Relaxed structures: I4/mmm In(101) on Pnma BeAl2O4(101)

6 cells of In(101) on 1 of BeAl2O4(101), with [1-3-1] along [010]; the film is strained by +4.0% and −4.8% in the plane and +1.3% along its normal. The learned potential PET-MAD placed the film on the substrate, for up to three pairs of terminations. DFT then relaxed up to 6 Å on each side of the interface, with the rest of the substrate held and the rest of the film rigid, and the same atoms of each slab alone.

The interface (Al40Be20In30O80), relaxed in r2SCAN+rVV10:
170
Lattice="5.4603 0 0 0 10.3644 0 0 0 46.08" pbc="T T F"
Be 4.094 2.977 6.679
O 2.878 3.815 7.008
O 5.31 3.815 7.009
Be 1.362 6.545 7.412
O 1.364 8.084 7.368
O 4.094 8.642 7.429
O 4.095 1.707 7.679
Al 4.094 5.035 7.76
Al 4.095 10.342 7.954
O 1.365 1.666 8.215
O 0.03 6.17 8.184
O 2.697 6.17 8.181
Al 0.069 2.843 8.595
Al 2.662 2.843 8.594
Al 2.735 8.07 8.562
Al 5.454 8.07 8.562
O 2.802 9.923 9.139
O 5.388 9.922 9.141
O 4.094 3.918 9.222
O 1.365 3.943 9.442
Al 1.365 0.601 9.757
Al 1.365 5.741 9.832
O 1.364 7.635 9.859
O 4.095 7.92 9.942
Be 4.095 9.532 10.136
O 0.074 1.96 10.359
O 2.655 1.96 10.358
Be 4.096 4.647 10.598
Be 1.365 2.897 10.762
O 2.825 5.623 10.985
O 5.365 5.624 10.986
Be 1.365 8.312 11.291
O 1.365 9.991 11.377
O 4.095 10.26 11.485
Al 4.095 1.847 11.555
Al 4.095 7.041 11.591
O 4.095 3.668 11.912
O 1.365 3.556 12.186
O 0.083 8.037 12.304
O 2.647 8.037 12.304
Al 0 4.723 12.676
Al 2.73 4.723 12.676
Al 0 9.906 12.676
Al 2.73 9.906 12.676
O 2.813 1.41 13.048
O 5.377 1.41 13.048
O 4.095 5.891 13.166
O 1.365 5.779 13.44
Al 1.365 2.401 13.744
Al 1.365 7.603 13.785
O 1.365 9.54 13.888
Be 4.095 1.145 14.038
O 4.095 9.822 13.976
O 0.083 3.82 14.353
O 2.647 3.82 14.353
Be 4.095 6.576 14.566
Be 1.365 4.752 14.78
O 2.813 7.507 14.993
O 5.377 7.507 14.993
Be 1.365 10.182 15.307
O 1.365 1.505 15.37
O 4.095 1.788 15.458
Al 4.095 3.724 15.561
Al 4.095 8.926 15.602
O 4.095 5.548 15.906
O 1.365 5.436 16.18
O 0.083 9.918 16.298
O 2.647 9.918 16.298
Al 0 1.421 16.67
Al 2.73 1.421 16.67
Al 0 6.604 16.67
Al 2.73 6.604 16.67
O 2.813 3.29 17.042
O 5.377 3.29 17.042
O 4.095 7.771 17.16
O 1.365 7.659 17.434
Al 1.365 4.282 17.738
Al 1.365 9.483 17.779
O 1.365 1.055 17.882
O 4.095 1.338 17.97
Be 4.095 3.026 18.032
O 0.083 5.7 18.347
O 2.647 5.7 18.347
Be 4.095 8.456 18.56
Be 1.365 6.632 18.774
O 2.813 9.388 18.987
O 5.377 9.388 18.987
Be 1.365 1.698 19.302
O 1.365 3.385 19.364
O 4.095 3.668 19.452
Al 4.095 0.442 19.596
Al 4.095 5.605 19.555
O 4.095 7.429 19.9
O 1.365 7.317 20.174
O 0.083 1.433 20.292
O 2.647 1.433 20.292
Al 0 3.302 20.664
Al 2.73 3.302 20.664
Al 0 8.484 20.664
Al 2.73 8.484 20.664
O 2.813 5.17 21.036
O 5.377 5.17 21.036
O 4.095 9.651 21.154
O 1.365 9.539 21.428
Al 1.365 6.161 21.742
Al 1.366 0.998 21.773
O 1.365 2.944 21.873
O 4.096 3.226 21.976
Be 4.096 4.908 22.04
O 0.089 7.581 22.358
O 2.641 7.581 22.357
Be 4.094 10.327 22.56
Be 1.365 8.533 22.74
O 2.813 0.894 22.966
O 5.377 0.894 22.965
Be 1.365 3.624 23.265
O 1.365 5.274 23.387
O 4.096 5.58 23.465
Al 4.098 2.278 23.597
Al 4.094 7.481 23.553
O 4.096 9.289 23.898
O 1.367 9.236 24.122
O 0.084 3.291 24.272
O 2.652 3.295 24.265
Al 2.763 0.026 24.682
Al 5.429 0.028 24.678
Al 2.729 5.17 24.727
Al 5.458 5.166 24.728
O 4.095 1.173 25.137
O 2.793 7.049 25.149
O 5.404 7.045 25.161
O 1.364 1.071 25.408
Al 1.379 2.864 25.577
Al 1.37 8.145 25.602
O 1.363 4.701 25.894
O 4.092 5.062 25.93
Be 4.094 6.649 26.091
O 0.152 9.442 26.317
O 2.579 9.446 26.329
Be 1.363 0.041 26.752
In 4.019 2.639 27.327
In 4.128 9.002 27.929
In 1.237 4.878 28.246
In 1.243 1.852 28.61
In 4.001 6.064 28.797
In 1.359 7.878 29.308
In 3.506 0.434 30.241
In 2.945 3.776 30.818
In 0.153 2.634 31.328
In 3.627 7.605 31.433
In 0.765 5.896 31.524
In 0.729 9.862 31.515
In 5.161 1.342 34.079
In 2.431 3.069 34.079
In 5.161 4.797 34.079
In 2.431 6.524 34.079
In 5.161 8.252 34.079
In 2.431 9.979 34.079
In 1.521 1.373 36.743
In 4.252 3.101 36.743
In 1.521 4.828 36.743
In 4.252 6.556 36.743
In 1.521 8.283 36.743
In 4.252 10.01 36.743
In 3.407 1.371 39.461
In 0.677 3.099 39.461
In 3.407 4.826 39.461
In 0.677 6.554 39.461
In 3.407 8.281 39.461
In 0.677 10.008 39.461

The strained slab of I4/mmm In(101) alone (In30), relaxed in r2SCAN+rVV10:
30
Lattice="5.4603 0 0 0 10.3644 0 0 0 24" pbc="T T F"
In 1.486 1.098 6.631
In 4.216 2.821 6.638
In 1.484 4.551 6.627
In 4.215 6.279 6.63
In 1.484 8.002 6.63
In 4.211 9.737 6.622
In 0.634 2.836 9.35
In 3.366 4.56 9.347
In 0.636 6.286 9.348
In 3.36 8.014 9.342
In 0.632 9.739 9.342
In 3.362 1.099 9.35
In 5.185 1.131 11.997
In 2.455 2.858 11.997
In 5.185 4.586 11.997
In 2.455 6.313 11.997
In 5.185 8.041 11.997
In 2.455 9.768 11.997
In 1.546 1.162 14.662
In 4.276 2.89 14.662
In 1.546 4.617 14.662
In 4.276 6.344 14.662
In 1.546 8.072 14.662
In 4.276 9.799 14.662
In 3.431 1.16 17.378
In 0.701 2.888 17.378
In 3.431 4.615 17.378
In 0.701 6.343 17.378
In 3.431 8.07 17.378
In 0.701 9.797 17.378
